Relaxed structures from a DFT study of these cases:
- bis(cyclopentadienyl)ruthenium adsorbed on amorphous TiO2 with 4.1 OH per nm²
- the reaction O-H* + RuCp2 → O-Ru(C5H5)* + CpH (RuCp2 = bis(cyclopentadienyl)ruthenium) on amorphous TiO2 with 4.1 OH per nm²
- the reaction RuCp2 → Ru(C5H5)* + C5H5* (RuCp2 = bis(cyclopentadienyl)ruthenium) on amorphous TiO2 with 4.1 OH per nm²

They can include metastable forms and reference structures, such as a clean host or a free molecule. Learned potentials proposed many of the starting structures, and made any amorphous part.

A slab (C10H16O75RuTi36), relaxed in r2SCAN+rVV10 with the first 47 atoms held:
138
Lattice="13 0 0 -6.5 11.2583 0 0 0 32.5" pbc="T T F"
O 7.145 3.862 6
O -3.152 5.491 6.403
O 4.19 3.112 6.476
O 3.922 0.177 6.751
Ti 8.773 4.061 6.781
O -2.293 8.465 6.923
O 9.6 2.466 7.042
Ti 5.65 3.967 7.07
Ti -2.344 6.75 7.476
Ti 3.905 1.723 7.724
O 5.365 5.664 7.66
Ti -2.189 10.043 7.885
O -0.652 6.258 7.987
Ti 9.406 1.253 8.396
O 8.118 4.448 8.43
O 4.618 8.38 8.356
O 4.009 11.092 8.418
O 5.609 2.754 8.466
O 7.615 0.843 8.588
O 2.293 1.978 8.579
O -0.467 9.516 8.633
O -3.709 9.711 8.83
Ti 5.281 6.845 9.042
O 4.681 0.531 9.054
O -3.212 6.684 9.059
O 7.301 7.459 9.077
O 1.489 4.777 9.332
O 6.505 10.214 9.358
Ti 4.756 9.804 9.48
Ti 6.247 1.338 9.596
Ti 8.244 5.801 9.605
Ti 0.101 5.889 9.558
Ti -5.105 9.102 9.731
O 9.809 2.031 9.945
O 3.756 6.204 9.909
Ti 1.299 1.832 10.098
Ti 0.307 9.35 10.187
O 2.165 9.78 10.227
O -0.526 1.768 10.281
O 6.402 5.481 10.282
O 0.693 7.411 10.531
Ti 2.87 4.807 10.566
O -1.097 5.112 10.661
O 4.293 3.589 10.766
O 5.373 8.192 10.752
O -0.17 11.157 10.923
O 1.778 0.325 10.963
O 6.781 2.57 11.073
Ti 10.991 1.423 11.196
O 8.899 5.039 11.155
O 1.8 3.098 11.32
O -1.378 8.981 11.295
O 4.389 10.722 11.274
Ti 5.807 4.26 11.446
O -4.398 8.753 11.434
Ti -2.456 4.949 11.835
Ti 2.668 10.123 11.957
O 10.697 3.054 12.144
O 1.963 5.507 12.111
O 8.762 0.71 12.166
Ti 1.511 7.301 12.299
Ti -2.849 8.572 12.328
O 4.693 5.59 12.373
Ti 5.088 7.506 12.369
O 3.129 8.132 12.368
O 0.935 9.351 12.429
O -2.444 6.764 12.53
Ti -0.751 10.417 12.628
Ti 2.146 0.091 12.731
Ti 7.448 1.837 12.68
O -2.699 10.601 12.737
O 6.817 6.993 12.98
O 11.915 1.191 13.08
Ti 1.854 3.449 13.189
O 6.34 3.892 13.319
O 6.236 0.753 13.466
O 2.118 1.683 13.511
O 5.464 8.97 13.488
O -5.594 10.359 13.631
O -2.232 4.741 13.783
O 0.485 6.904 13.837
Ti -1.46 2.997 13.879
O 0.249 3.696 13.95
H 0.216 5.977 13.944
Ti 5.417 10.814 13.93
Ti 7.327 8.366 14.015
O -1.129 9.2 14.024
O 3.504 10.501 14.036
O 8.373 2.582 14.136
O -3.761 8.19 14.064
O 3.25 4.028 14.22
Ti 4.783 4.949 14.2
Ti -2.927 6.428 14.432
O 4.401 6.684 14.68
H 7.069 0.337 15.028
O 8.525 5.592 15.018
Ti 7.493 4.136 15.06
H 4.175 1.739 15.262
O 10.771 2.422 15.38
Ti -0.377 8.281 15.36
O 1.438 8.808 15.387
O -1.62 6.826 15.528
H -2.676 10.337 15.497
O 7.85 0.307 15.608
Ti 2.705 10.014 15.641
O 5.868 4.612 15.694
O 6.781 8.057 15.693
O 5.815 11.184 15.652
Ti 9.06 1.846 15.8
C 3.491 1.248 15.936
H -6.281 11.177 16.008
Ti 5.052 7.582 16.144
C -3.187 11.097 16.068
O 4.002 9.003 16.444
O 8.164 3.17 16.548
O 9.83 0.33 16.824
C 2.572 1.896 16.814
O -0.857 9.133 16.841
H 10.801 0.297 16.865
H 2.459 2.963 16.935
H -1.384 9.901 17.148
C -4.203 10.864 17.051
H -4.556 9.897 17.378
C 1.837 0.885 17.512
H 5.395 5.647 17.458
O 5.021 6.529 17.603
Ru 3.95 0.702 17.99
H 0.29 11.186 18.025
H 6.208 2.545 18.205
H 1.076 1.055 18.259
C 6.018 0.361 18.643
C 5.711 1.75 18.741
C -1.367 10.903 19.509
C 4.636 1.893 19.671
H -1.376 9.835 19.662
H 4.168 2.822 19.959
C 4.279 0.594 20.145
H 3.5 0.37 20.857
